Relaxed structures from a DFT study of an adatom of Cu on free-standing monolayer 2H-MoSe2

They can include metastable forms and reference structures, such as a clean host or a free molecule. Learned potentials proposed many of the starting structures, and made any amorphous part.

A slab (CuMo36Se72, charge +2, net moment 1 μB), relaxed in r2SCAN+rVV10:
109
Lattice="19.822 0 0 -9.911 17.1663 0 0 0 19" pbc="T T F"
Se 9.911 1.907 7.241
Se 8.258 4.769 7.241
Se 11.566 4.769 7.241
Se -3.303 7.627 7.242
Se -0.001 7.618 7.247
Se 3.304 7.627 7.243
Se 6.612 7.628 7.242
Se 9.91 7.626 7.242
Se 13.211 7.63 7.242
Se -4.96 10.489 7.243
Se -1.655 10.491 7.239
Se 1.656 10.49 7.239
Se 4.959 10.489 7.243
Se -3.31 13.357 7.25
Se -0.001 13.351 7.24
Se 3.311 13.358 7.248
Se -1.654 16.217 7.242
Se 1.657 16.215 7.242
Se 0 1.887 7.337
Se 3.3 1.907 7.282
Se 6.606 1.91 7.255
Se 13.218 1.912 7.254
Se 16.524 1.905 7.28
Se -1.655 4.757 7.27
Se 1.656 4.756 7.269
Se 4.956 4.761 7.252
Se 14.865 4.761 7.253
Se 8.263 10.494 7.253
Se 11.56 10.493 7.254
Se -6.62 13.358 7.269
Se 6.621 13.356 7.268
Se 9.911 13.352 7.284
Se -8.274 16.222 7.338
Se -4.966 16.219 7.269
Se 4.966 16.218 7.27
Se 8.275 16.223 7.338
Mo 6.614 0.001 8.913
Mo 13.208 0.003 8.913
Mo 4.962 2.863 8.928
Mo 8.266 2.866 8.904
Mo 11.557 2.865 8.904
Mo 14.865 2.862 8.927
Mo 0.002 5.721 8.921
Mo 3.314 5.729 8.913
Mo 6.608 5.722 8.904
Mo 9.913 5.718 8.901
Mo 13.213 5.724 8.904
Mo 16.508 5.729 8.912
Mo -1.651 8.584 8.901
Mo 1.649 8.583 8.901
Mo 4.959 8.579 8.901
Mo 8.262 8.582 8.905
Mo 11.559 8.579 8.905
Mo 14.867 8.579 8.901
Mo -6.604 11.439 8.914
Mo -3.307 11.443 8.902
Mo 0.002 11.441 8.897
Mo 3.306 11.445 8.901
Mo 6.604 11.437 8.913
Mo 9.911 11.433 8.928
Mo -4.957 14.303 8.922
Mo -1.649 14.31 8.902
Mo 1.649 14.308 8.901
Mo 4.959 14.302 8.922
Mo 0.003 17.165 8.901
Mo 0 0 9.01
Mo 3.327 0.018 8.957
Mo 16.497 0.018 8.956
Mo 1.673 2.87 8.956
Mo 18.148 2.871 8.956
Mo 8.262 14.281 8.957
Mo 11.559 14.28 8.958
Se 3.331 1.925 10.61
Se 6.627 1.91 10.573
Se 9.912 1.905 10.563
Se 13.197 1.912 10.573
Se 16.493 1.924 10.611
Se -1.67 4.805 10.586
Se 1.671 4.805 10.587
Se 4.966 4.779 10.575
Se 8.262 4.772 10.564
Se 11.562 4.771 10.564
Se 14.855 4.78 10.574
Se -3.304 7.64 10.565
Se 0 7.638 10.567
Se 3.306 7.641 10.564
Se 6.61 7.629 10.563
Se 9.91 7.622 10.563
Se 13.213 7.63 10.563
Se -4.949 10.48 10.565
Se -1.651 10.493 10.559
Se 1.652 10.491 10.559
Se 4.948 10.48 10.564
Se 8.252 10.475 10.575
Se 11.571 10.474 10.574
Se -6.585 13.321 10.59
Se -3.292 13.347 10.566
Se 0 13.347 10.559
Se 3.293 13.348 10.566
Se 6.587 13.319 10.589
Se 9.911 13.317 10.609
Se -4.917 16.208 10.589
Se -1.641 16.212 10.566
Se 1.644 16.21 10.566
Se 4.917 16.207 10.587
Se -0.001 2.029 10.653
Se -8.153 16.153 10.652
Se 8.153 16.152 10.65
Cu 0 -0.001 11.761

A slab (CuMo36Se72, charge +1), relaxed in r2SCAN+rVV10:
109
Lattice="19.822 0 0 -9.911 17.1663 0 0 0 19" pbc="T T F"
Se 9.912 1.91 7.249
Se 8.26 4.769 7.249
Se 11.563 4.769 7.249
Se 6.61 7.628 7.25
Se 9.911 7.629 7.249
Se 13.213 7.628 7.249
Se -1.653 10.489 7.247
Se 1.654 10.489 7.248
Se 0.001 13.353 7.247
Se 0.001 1.89 7.345
Se 3.302 1.906 7.291
Se 6.605 1.911 7.261
Se 13.219 1.911 7.262
Se 16.521 1.906 7.291
Se -1.654 4.756 7.278
Se 1.655 4.756 7.278
Se 4.957 4.764 7.262
Se 14.866 4.763 7.262
Se -3.305 7.626 7.251
Se 0.001 7.619 7.257
Se 3.306 7.626 7.251
Se -4.958 10.49 7.25
Se 4.959 10.49 7.251
Se 8.264 10.491 7.262
Se 11.559 10.491 7.262
Se -6.618 13.355 7.277
Se -3.312 13.356 7.256
Se 3.313 13.356 7.257
Se 6.619 13.355 7.278
Se 9.911 13.353 7.291
Se -8.274 16.221 7.345
Se -4.964 16.22 7.277
Se -1.653 16.215 7.25
Se 1.654 16.215 7.25
Se 4.965 16.22 7.278
Se 8.275 16.221 7.345
Mo 6.617 0.003 8.919
Mo 9.912 0.002 8.907
Mo 13.206 0.003 8.919
Mo 4.963 2.865 8.934
Mo 8.263 2.864 8.911
Mo 11.56 2.864 8.911
Mo 14.86 2.865 8.934
Mo 0.001 5.721 8.929
Mo 3.312 5.728 8.92
Mo 6.612 5.723 8.911
Mo 9.912 5.722 8.907
Mo 13.211 5.723 8.911
Mo 16.512 5.728 8.92
Mo -1.653 8.583 8.908
Mo 1.654 8.583 8.908
Mo 4.958 8.582 8.907
Mo 8.261 8.578 8.911
Mo 11.562 8.579 8.911
Mo 14.865 8.582 8.907
Mo -3.304 11.443 8.908
Mo 0.001 11.444 8.904
Mo 3.305 11.443 8.908
Mo 6.606 11.434 8.92
Mo 9.912 11.436 8.934
Mo 13.217 11.434 8.919
Mo -4.956 14.305 8.928
Mo -1.651 14.307 8.907
Mo 1.652 14.307 8.908
Mo 4.957 14.305 8.929
Mo 0.001 0 9.014
Mo 3.325 0.015 8.963
Mo 16.498 0.015 8.963
Mo 1.676 2.871 8.963
Mo 18.147 2.871 8.963
Mo 8.263 14.279 8.963
Mo 11.561 14.279 8.963
Se 3.334 1.924 10.614
Se 6.627 1.911 10.579
Se 9.912 1.908 10.567
Se 13.197 1.911 10.579
Se 16.489 1.924 10.614
Se -1.669 4.805 10.593
Se 1.67 4.805 10.593
Se 4.969 4.782 10.579
Se 8.264 4.771 10.568
Se 11.559 4.771 10.568
Se 14.855 4.782 10.579
Se -3.307 7.64 10.57
Se 0.001 7.64 10.572
Se 3.308 7.64 10.57
Se 6.609 7.629 10.568
Se 9.912 7.624 10.568
Se 13.214 7.629 10.567
Se -4.947 10.481 10.569
Se -1.649 10.491 10.563
Se 1.65 10.491 10.564
Se 4.949 10.481 10.57
Se 8.254 10.472 10.579
Se 11.569 10.472 10.579
Se -6.584 13.318 10.592
Se -3.293 13.346 10.571
Se 0.001 13.349 10.563
Se 3.294 13.346 10.571
Se 6.585 13.318 10.593
Se 9.912 13.317 10.614
Se -4.914 16.209 10.592
Se -1.64 16.21 10.569
Se 1.641 16.21 10.569
Se 4.915 16.209 10.593
Se 0.001 2.03 10.656
Se -8.152 16.151 10.656
Se 8.153 16.151 10.656
Cu 0.001 -0.001 11.753

A slab (CuMo36Se72, charge +1), relaxed in r2SCAN+rVV10:
109
Lattice="19.822 0 0 -9.911 17.1663 0 0 0 19" pbc="T T F"
Se 0 1.893 7.2
Se 3.309 1.906 7.185
Se 6.609 1.908 7.17
Se 9.911 1.908 7.164
Se 13.213 1.908 7.17
Se 16.513 1.906 7.185
Se -1.652 4.76 7.178
Se 1.652 4.76 7.178
Se 4.957 4.769 7.169
Se 8.26 4.768 7.165
Se 11.562 4.768 7.164
Se 14.866 4.769 7.169
Se -3.304 7.628 7.17
Se 0 7.626 7.171
Se 3.305 7.628 7.171
Se 6.608 7.628 7.17
Se 9.911 7.628 7.171
Se 13.215 7.628 7.169
Se -4.962 10.493 7.178
Se -1.654 10.491 7.171
Se 1.655 10.491 7.171
Se 4.963 10.494 7.179
Se 8.263 10.486 7.186
Se 11.559 10.486 7.185
Se 9.911 13.346 7.23
Se -6.619 13.358 7.2
Se -3.31 13.355 7.177
Se 0 13.352 7.17
Se 3.311 13.355 7.178
Se 6.62 13.358 7.2
Se -8.255 16.214 7.229
Se -4.954 16.217 7.184
Se -1.651 16.213 7.168
Se 1.651 16.213 7.168
Se 4.954 16.217 7.185
Se 8.255 16.215 7.229
Mo 6.617 0.003 8.833
Mo 9.911 0.002 8.824
Mo 13.205 0.003 8.833
Mo 1.655 2.859 8.847
Mo 4.964 2.867 8.834
Mo 8.262 2.862 8.824
Mo 11.56 2.862 8.824
Mo 14.859 2.867 8.834
Mo 18.167 2.859 8.847
Mo 0 5.72 8.833
Mo 3.307 5.721 8.83
Mo 6.61 5.721 8.826
Mo 9.911 5.718 8.825
Mo 13.213 5.72 8.825
Mo 16.516 5.721 8.83
Mo -1.652 8.582 8.828
Mo 1.653 8.582 8.828
Mo 4.957 8.581 8.83
Mo 8.257 8.573 8.835
Mo 11.565 8.573 8.834
Mo 14.865 8.58 8.83
Mo -3.305 11.445 8.832
Mo 0 11.444 8.827
Mo 3.305 11.445 8.832
Mo 6.611 11.442 8.847
Mo 13.212 11.442 8.846
Mo -4.955 14.308 8.846
Mo -1.65 14.307 8.829
Mo 1.651 14.307 8.829
Mo 4.956 14.309 8.846
Mo 0 0.01 8.878
Mo 3.333 0.017 8.857
Mo 16.489 0.017 8.857
Mo 9.912 11.41 8.858
Mo -8.249 14.3 8.878
Mo 8.25 14.3 8.878
Se 0 1.929 10.516
Se 3.325 1.933 10.503
Se 6.619 1.913 10.488
Se 9.911 1.909 10.482
Se 13.203 1.913 10.488
Se 16.498 1.933 10.503
Se -1.655 4.777 10.493
Se 1.655 4.776 10.493
Se 4.962 4.776 10.488
Se 8.261 4.767 10.483
Se 11.561 4.767 10.483
Se 14.861 4.776 10.488
Se -3.303 7.629 10.487
Se 0 7.631 10.486
Se 3.303 7.629 10.487
Se 6.604 7.62 10.489
Se 9.911 7.616 10.489
Se 13.219 7.62 10.488
Se -4.949 10.483 10.493
Se -1.65 10.489 10.486
Se 1.65 10.489 10.486
Se 4.95 10.483 10.494
Se 8.247 10.46 10.504
Se 11.576 10.459 10.504
Se -6.588 13.34 10.516
Se -3.294 13.35 10.492
Se 3.295 13.35 10.493
Se 6.588 13.341 10.516
Se 9.911 13.302 10.538
Se 0 13.351 10.486
Se -8.216 16.237 10.538
Se -4.922 16.217 10.502
Se -1.642 16.213 10.487
Se 1.642 16.214 10.487
Se 4.923 16.217 10.503
Se 8.216 16.237 10.538
Cu 9.911 15.26 11.836

A slab (CuMo36Se72, net moment 1 μB), relaxed in r2SCAN+rVV10:
109
Lattice="19.822 0 0 -9.911 17.1663 0 0 0 19" pbc="T T F"
Se 3.303 1.906 7.224
Se 6.605 1.908 7.204
Se 9.911 1.907 7.196
Se 13.218 1.908 7.204
Se 16.52 1.907 7.224
Se -1.652 4.758 7.217
Se 1.652 4.757 7.217
Se 4.955 4.765 7.204
Se 8.259 4.768 7.195
Se 11.563 4.768 7.195
Se 14.867 4.765 7.204
Se -3.303 7.628 7.198
Se 0 7.622 7.203
Se 3.304 7.628 7.198
Se 6.608 7.629 7.196
Se 9.911 7.629 7.195
Se 13.215 7.629 7.196
Se -4.956 10.491 7.198
Se -1.652 10.49 7.197
Se 1.653 10.49 7.197
Se 4.957 10.491 7.198
Se 8.262 10.492 7.204
Se 11.561 10.492 7.204
Se -6.616 13.356 7.217
Se -3.309 13.354 7.203
Se 0 13.352 7.197
Se 3.31 13.355 7.203
Se 6.617 13.356 7.217
Se 9.911 13.352 7.224
Se -4.964 16.218 7.217
Se -1.653 16.212 7.198
Se 1.653 16.212 7.198
Se 4.965 16.218 7.217
Se 0 1.889 7.266
Se -8.275 16.221 7.266
Se 8.275 16.221 7.266
Mo 0 0 8.938
Mo 3.32 0.018 8.891
Mo 6.614 0 8.862
Mo 9.911 0 8.854
Mo 13.208 0 8.862
Mo 16.503 0.018 8.891
Mo 1.676 2.865 8.89
Mo 4.962 2.864 8.87
Mo 8.262 2.862 8.855
Mo 11.561 2.862 8.855
Mo 14.861 2.864 8.87
Mo 18.147 2.866 8.891
Mo -3.308 5.727 8.862
Mo 0 5.722 8.871
Mo 3.308 5.727 8.862
Mo 6.61 5.723 8.855
Mo 9.911 5.722 8.852
Mo 13.212 5.723 8.855
Mo -4.956 8.582 8.854
Mo -1.652 8.583 8.856
Mo 1.652 8.583 8.856
Mo 4.956 8.582 8.854
Mo 8.259 8.58 8.855
Mo 11.563 8.58 8.855
Mo -6.604 11.437 8.862
Mo -3.303 11.443 8.856
Mo 0 11.444 8.854
Mo 3.303 11.443 8.856
Mo 6.605 11.437 8.862
Mo 9.911 11.437 8.87
Mo -4.955 14.304 8.871
Mo -1.651 14.305 8.856
Mo 1.651 14.305 8.856
Mo 4.955 14.304 8.871
Mo 8.267 14.282 8.891
Mo 11.556 14.282 8.891
Se 6.62 1.91 10.519
Se 9.911 1.908 10.512
Se 13.203 1.91 10.519
Se -1.663 4.791 10.53
Se 1.663 4.791 10.53
Se 4.964 4.777 10.519
Se 8.262 4.77 10.511
Se 11.56 4.77 10.511
Se 14.858 4.777 10.519
Se -3.306 7.636 10.515
Se 0 7.637 10.517
Se 3.306 7.636 10.515
Se 6.608 7.629 10.512
Se 9.911 7.626 10.511
Se 13.214 7.629 10.512
Se -4.951 10.485 10.515
Se -1.65 10.491 10.512
Se 1.651 10.491 10.512
Se 4.951 10.485 10.515
Se 8.256 10.478 10.519
Se 11.567 10.478 10.519
Se -6.593 13.33 10.53
Se -3.297 13.347 10.518
Se 0 13.35 10.512
Se 3.297 13.347 10.518
Se 6.593 13.33 10.53
Se -4.93 16.21 10.53
Se -1.645 16.211 10.515
Se 1.645 16.211 10.515
Se 4.93 16.21 10.53
Se 3.329 1.921 10.552
Se 16.493 1.921 10.552
Se 0 1.995 10.599
Se 9.911 13.322 10.551
Se -8.183 16.168 10.598
Se 8.183 16.168 10.599
Cu 0 -0.001 11.805

A slab (CuMo36Se72, net moment 1 μB), relaxed in r2SCAN+rVV10:
109
Lattice="19.822 0 0 -9.911 17.1663 0 0 0 19" pbc="T T F"
Se 0.001 1.892 7.124
Se 3.306 1.91 7.101
Se 6.609 1.907 7.098
Se 9.912 1.907 7.097
Se 13.215 1.908 7.098
Se 16.518 1.911 7.101
Se -1.649 4.763 7.106
Se 1.65 4.762 7.106
Se 4.956 4.77 7.097
Se 8.26 4.767 7.096
Se 11.564 4.768 7.097
Se 14.868 4.77 7.098
Se -3.303 7.63 7.102
Se -0.001 7.628 7.103
Se 3.303 7.629 7.1
Se 6.605 7.627 7.096
Se 9.912 7.627 7.096
Se 13.218 7.628 7.098
Se -4.96 10.495 7.107
Se -1.654 10.492 7.103
Se 1.652 10.491 7.102
Se 4.959 10.494 7.104
Se 8.257 10.486 7.097
Se 11.565 10.487 7.099
Se -6.621 13.36 7.125
Se -3.31 13.353 7.107
Se 0 13.351 7.101
Se 3.309 13.353 7.105
Se 6.621 13.359 7.121
Se 9.912 13.358 7.138
Se -8.264 16.209 7.138
Se -4.952 16.212 7.102
Se -1.65 16.211 7.099
Se 1.651 16.211 7.098
Se 4.954 16.213 7.1
Se 8.266 16.21 7.138
Mo 0 0 8.803
Mo 3.324 0.011 8.756
Mo 6.614 0 8.757
Mo 9.912 0 8.755
Mo 13.21 0 8.756
Mo 16.5 0.012 8.754
Mo 1.656 2.858 8.768
Mo 4.96 2.866 8.756
Mo 8.262 2.861 8.754
Mo 11.563 2.861 8.754
Mo 14.864 2.866 8.756
Mo 18.168 2.858 8.769
Mo -3.304 5.722 8.759
Mo 0.001 5.722 8.761
Mo 3.306 5.722 8.757
Mo 6.609 5.721 8.754
Mo 9.912 5.719 8.753
Mo 13.215 5.721 8.755
Mo -4.956 8.582 8.759
Mo -1.652 8.583 8.76
Mo 1.652 8.583 8.758
Mo 4.956 8.581 8.756
Mo 8.256 8.577 8.753
Mo 11.566 8.577 8.755
Mo -3.304 11.444 8.763
Mo 0 11.444 8.759
Mo 3.303 11.444 8.76
Mo 6.612 11.442 8.765
Mo 9.91 11.419 8.752
Mo 13.209 11.443 8.769
Mo -8.259 14.306 8.804
Mo -4.956 14.31 8.77
Mo -1.651 14.306 8.759
Mo 1.652 14.306 8.758
Mo 4.957 14.309 8.767
Mo 8.259 14.306 8.802
Se 0.001 1.924 10.439
Se 3.319 1.917 10.421
Se 6.612 1.91 10.412
Se 9.912 1.908 10.412
Se 13.212 1.909 10.412
Se 16.506 1.917 10.421
Se -1.653 4.772 10.419
Se 1.655 4.772 10.418
Se 4.959 4.771 10.414
Se 8.261 4.767 10.411
Se 11.562 4.767 10.412
Se 14.864 4.771 10.415
Se -3.304 7.629 10.416
Se 0 7.631 10.417
Se 3.305 7.629 10.414
Se 6.607 7.625 10.412
Se 9.911 7.624 10.41
Se 13.215 7.625 10.414
Se -4.955 10.487 10.419
Se -1.651 10.49 10.418
Se 1.651 10.49 10.417
Se 4.955 10.486 10.416
Se 8.257 10.473 10.419
Se 11.563 10.473 10.42
Se -6.594 13.343 10.439
Se 6.593 13.342 10.436
Se -3.3 13.353 10.42
Se 0.001 13.352 10.415
Se 3.301 13.352 10.417
Se -4.94 16.219 10.422
Se -1.648 16.214 10.415
Se 1.65 16.214 10.414
Se 4.942 16.218 10.42
Se 9.91 13.325 10.475
Se -8.237 16.225 10.477
Se 8.238 16.224 10.477
Cu 9.912 15.257 11.904

A slab (CuMo36Se72, charge +1), relaxed in HSE06:
109
Lattice="19.6876 0 0 -9.8438 17.05 0 0 0 19" pbc="T T F"
Se 3.28 1.893 7.229
Se 6.56 1.897 7.203
Se 9.844 1.896 7.192
Se 13.128 1.897 7.203
Se 16.407 1.893 7.229
Se -1.643 4.725 7.218
Se 1.643 4.725 7.218
Se 4.923 4.732 7.203
Se 8.204 4.736 7.192
Se 11.484 4.736 7.192
Se 14.765 4.732 7.204
Se -3.282 7.575 7.194
Se 0 7.568 7.2
Se 3.283 7.575 7.194
Se 6.565 7.576 7.193
Se 9.844 7.577 7.192
Se 13.123 7.576 7.193
Se -4.924 10.419 7.194
Se -1.642 10.418 7.191
Se 1.642 10.418 7.191
Se 4.925 10.419 7.194
Se 8.207 10.42 7.204
Se 11.481 10.42 7.204
Se -6.573 13.263 7.218
Se -3.289 13.265 7.2
Se 0 13.262 7.191
Se 3.289 13.265 7.2
Se 6.573 13.263 7.218
Se 9.844 13.262 7.23
Se -4.929 16.109 7.218
Se -1.642 16.104 7.194
Se 1.642 16.104 7.194
Se 4.929 16.109 7.218
Se 0 1.877 7.281
Se -8.218 16.11 7.281
Se 8.218 16.11 7.281
Mo 9.844 0.001 8.843
Mo 8.206 2.844 8.846
Mo 11.482 2.844 8.846
Mo 6.567 5.684 8.846
Mo 9.844 5.683 8.843
Mo 13.121 5.684 8.846
Mo -1.642 8.524 8.844
Mo 1.642 8.524 8.844
Mo 4.923 8.523 8.843
Mo 8.204 8.52 8.846
Mo 11.484 8.52 8.846
Mo 14.764 8.523 8.844
Mo -3.282 11.365 8.844
Mo 0 11.366 8.841
Mo 3.282 11.365 8.844
Mo -1.64 14.209 8.844
Mo 1.64 14.209 8.844
Mo 0 -0.001 8.947
Mo 3.302 0.014 8.894
Mo 6.572 0.002 8.854
Mo 13.116 0.002 8.854
Mo 16.386 0.013 8.894
Mo 4.928 2.845 8.867
Mo 14.759 2.845 8.867
Mo 1.663 2.851 8.894
Mo 18.025 2.851 8.894
Mo 0 5.681 8.863
Mo 3.288 5.689 8.855
Mo 16.4 5.689 8.855
Mo 6.56 11.357 8.855
Mo 9.844 11.358 8.867
Mo 13.128 11.357 8.855
Mo -4.923 14.208 8.863
Mo 4.923 14.208 8.863
Mo 8.206 14.183 8.894
Mo 11.483 14.183 8.894
Se 3.31 1.911 10.538
Se 6.58 1.897 10.506
Se 9.844 1.895 10.496
Se 13.108 1.897 10.506
Se 16.377 1.91 10.538
Se 4.934 4.749 10.506
Se 8.208 4.738 10.497
Se 11.48 4.738 10.497
Se 14.754 4.749 10.506
Se -1.657 4.769 10.52
Se 1.657 4.769 10.519
Se -3.285 7.587 10.499
Se 0 7.587 10.5
Se 3.285 7.587 10.499
Se 6.564 7.577 10.496
Se 9.844 7.572 10.497
Se 13.124 7.577 10.496
Se -4.915 10.41 10.499
Se -1.639 10.42 10.493
Se 1.639 10.42 10.493
Se 4.915 10.41 10.499
Se 8.198 10.402 10.506
Se 11.49 10.402 10.506
Se -6.541 13.229 10.52
Se 6.541 13.229 10.519
Se 9.844 13.227 10.538
Se -3.272 13.255 10.5
Se 0 13.258 10.493
Se 3.272 13.255 10.5
Se -4.884 16.099 10.519
Se -1.63 16.1 10.498
Se 1.63 16.1 10.498
Se 4.884 16.099 10.519
Se 0 2 10.566
Se -8.11 16.049 10.566
Se 8.11 16.049 10.566
Cu 0 -0.001 11.809

A slab (CuMo36Se72, net moment 1 μB), relaxed in HSE06:
109
Lattice="19.6876 0 0 -9.8438 17.05 0 0 0 19" pbc="T T F"
Se 9.844 1.894 7.143
Se 8.203 4.736 7.142
Se 11.485 4.736 7.142
Se -3.28 7.577 7.145
Se 3.281 7.577 7.145
Se 6.562 7.578 7.143
Se 9.844 7.578 7.142
Se 13.125 7.578 7.143
Se -4.922 10.42 7.146
Se -1.641 10.419 7.145
Se 1.641 10.419 7.145
Se 4.922 10.42 7.145
Se 0 13.262 7.145
Se -1.641 16.102 7.146
Se 1.641 16.102 7.146
Se 0 1.88 7.21
Se 3.283 1.895 7.169
Se 6.561 1.895 7.152
Se 13.127 1.895 7.152
Se 16.404 1.895 7.169
Se -1.642 4.727 7.164
Se 1.642 4.727 7.164
Se 4.921 4.734 7.152
Se 14.766 4.734 7.152
Se 0 7.571 7.151
Se 8.204 10.421 7.151
Se 11.484 10.421 7.152
Se -6.571 13.264 7.164
Se -3.287 13.264 7.151
Se 3.287 13.264 7.151
Se 6.571 13.264 7.164
Se 9.844 13.259 7.169
Se -8.215 16.11 7.21
Se -4.929 16.108 7.164
Se 4.929 16.108 7.164
Se 8.215 16.11 7.21
Mo 3.304 0.022 8.83
Mo 6.57 -0.001 8.802
Mo 9.844 0 8.794
Mo 13.117 -0.001 8.802
Mo 16.384 0.022 8.83
Mo 4.929 2.846 8.81
Mo 8.207 2.843 8.795
Mo 11.481 2.843 8.795
Mo 14.759 2.846 8.81
Mo 1.671 2.85 8.83
Mo 18.017 2.85 8.83
Mo -3.284 5.69 8.802
Mo 0 5.684 8.811
Mo 3.285 5.69 8.802
Mo 6.566 5.685 8.795
Mo 9.844 5.683 8.791
Mo 13.122 5.685 8.795
Mo -4.922 8.525 8.794
Mo -1.641 8.526 8.796
Mo 1.641 8.526 8.796
Mo 4.922 8.525 8.794
Mo 8.203 8.521 8.794
Mo 11.485 8.521 8.794
Mo -6.558 11.36 8.802
Mo -3.28 11.366 8.796
Mo 0 11.367 8.794
Mo 3.281 11.366 8.796
Mo 6.558 11.36 8.802
Mo 9.844 11.358 8.81
Mo -4.921 14.208 8.811
Mo -1.639 14.208 8.796
Mo 1.64 14.208 8.796
Mo 4.922 14.208 8.811
Mo 8.211 14.178 8.83
Mo 11.477 14.178 8.83
Mo 0 0 8.872
Se 9.844 1.895 10.445
Se 8.206 4.738 10.443
Se 11.481 4.738 10.443
Se -3.283 7.585 10.448
Se 3.284 7.585 10.448
Se 6.563 7.578 10.444
Se 9.844 7.574 10.443
Se 13.125 7.578 10.445
Se -4.916 10.414 10.448
Se -1.639 10.42 10.446
Se 1.639 10.42 10.446
Se 4.917 10.414 10.448
Se 0 13.259 10.446
Se -1.633 16.101 10.448
Se 1.633 16.101 10.448
Se 3.31 1.911 10.483
Se 6.576 1.897 10.451
Se 13.111 1.897 10.451
Se 16.377 1.911 10.483
Se 0 1.972 10.515
Se 4.931 4.747 10.451
Se 14.757 4.747 10.451
Se -1.652 4.759 10.463
Se 1.652 4.759 10.463
Se 0 7.586 10.451
Se 8.198 10.406 10.451
Se 11.489 10.406 10.451
Se -6.549 13.24 10.464
Se 6.549 13.24 10.463
Se 9.844 13.227 10.483
Se -3.274 13.257 10.451
Se 3.274 13.257 10.451
Se -8.136 16.064 10.515
Se -4.896 16.102 10.463
Se 4.897 16.101 10.463
Se 8.137 16.064 10.515
Cu 0 0 11.858

A slab (CuMo36Se72, net moment 1 μB), relaxed in HSE06:
109
Lattice="19.6876 0 0 -9.8438 17.05 0 0 0 19" pbc="T T F"
Se 0 1.882 7.026
Se 3.282 1.894 7.007
Se 6.562 1.894 7.001
Se 9.844 1.893 6.997
Se 13.126 1.894 7
Se 16.406 1.894 7.007
Se -1.639 4.73 7.01
Se 1.639 4.73 7.01
Se 4.92 4.737 7.001
Se 8.203 4.736 6.997
Se 11.485 4.736 6.997
Se 14.767 4.737 7.001
Se -3.28 7.578 7.004
Se 0 7.576 7.006
Se 3.281 7.578 7.004
Se 6.561 7.578 7.001
Se 9.844 7.578 7
Se 13.127 7.578 7.001
Se -4.925 10.423 7.01
Se -1.642 10.42 7.006
Se 1.642 10.42 7.006
Se 4.926 10.423 7.01
Se 8.204 10.419 7.007
Se 11.484 10.419 7.007
Se -6.572 13.267 7.026
Se -3.287 13.262 7.01
Se 0 13.26 7.004
Se 3.287 13.262 7.01
Se 6.573 13.267 7.026
Se 9.844 13.268 7.035
Se -8.209 16.099 7.035
Se -4.922 16.103 7.008
Se -1.64 16.101 7.001
Se 1.641 16.101 7.001
Se 4.922 16.103 7.007
Se 8.209 16.099 7.035
Mo 9.844 0 8.649
Mo 8.205 2.842 8.647
Mo 11.483 2.842 8.647
Mo 6.563 5.683 8.649
Mo 9.844 5.682 8.647
Mo 13.125 5.683 8.649
Mo 3.295 0.008 8.657
Mo 6.567 0 8.653
Mo 13.121 0 8.653
Mo 16.393 0.008 8.657
Mo 1.644 2.839 8.665
Mo 4.925 2.845 8.653
Mo 14.763 2.845 8.653
Mo 18.044 2.839 8.665
Mo -3.282 5.683 8.654
Mo 0 5.683 8.658
Mo 3.282 5.683 8.654
Mo -4.922 8.524 8.654
Mo -1.64 8.525 8.656
Mo 1.641 8.525 8.656
Mo 4.922 8.524 8.654
Mo 8.202 8.521 8.653
Mo 11.487 8.521 8.653
Mo -3.281 11.366 8.658
Mo 0 11.366 8.656
Mo 3.281 11.366 8.658
Mo 6.566 11.365 8.665
Mo 9.844 11.351 8.657
Mo 13.122 11.364 8.665
Mo -8.204 14.209 8.693
Mo -4.922 14.212 8.665
Mo -1.64 14.209 8.654
Mo 1.64 14.209 8.654
Mo 4.922 14.212 8.665
Mo 8.205 14.209 8.693
Mo -9.844 17.048 8.693
Se 0 1.909 10.324
Se 3.293 1.902 10.312
Se 6.568 1.897 10.3
Se 9.844 1.896 10.298
Se 13.12 1.897 10.3
Se 16.394 1.902 10.312
Se -1.643 4.739 10.308
Se 1.644 4.739 10.308
Se 4.926 4.738 10.303
Se 8.205 4.735 10.298
Se 11.483 4.735 10.298
Se 14.762 4.738 10.303
Se -3.281 7.577 10.304
Se 0 7.579 10.307
Se 3.282 7.577 10.304
Se 6.562 7.573 10.303
Se 9.844 7.572 10.3
Se 13.126 7.573 10.303
Se -4.92 10.415 10.308
Se -1.639 10.419 10.307
Se 1.64 10.419 10.307
Se 4.921 10.415 10.308
Se 8.203 10.405 10.312
Se 11.485 10.405 10.312
Se -6.549 13.253 10.324
Se -3.277 13.262 10.308
Se 0 13.261 10.304
Se 3.277 13.262 10.308
Se 6.55 13.253 10.324
Se -4.909 16.109 10.312
Se -1.637 16.104 10.303
Se 1.637 16.104 10.303
Se 4.909 16.109 10.312
Se 9.844 13.257 10.355
Se -8.199 16.105 10.355
Se 8.2 16.105 10.355
Cu 9.844 15.156 12.003
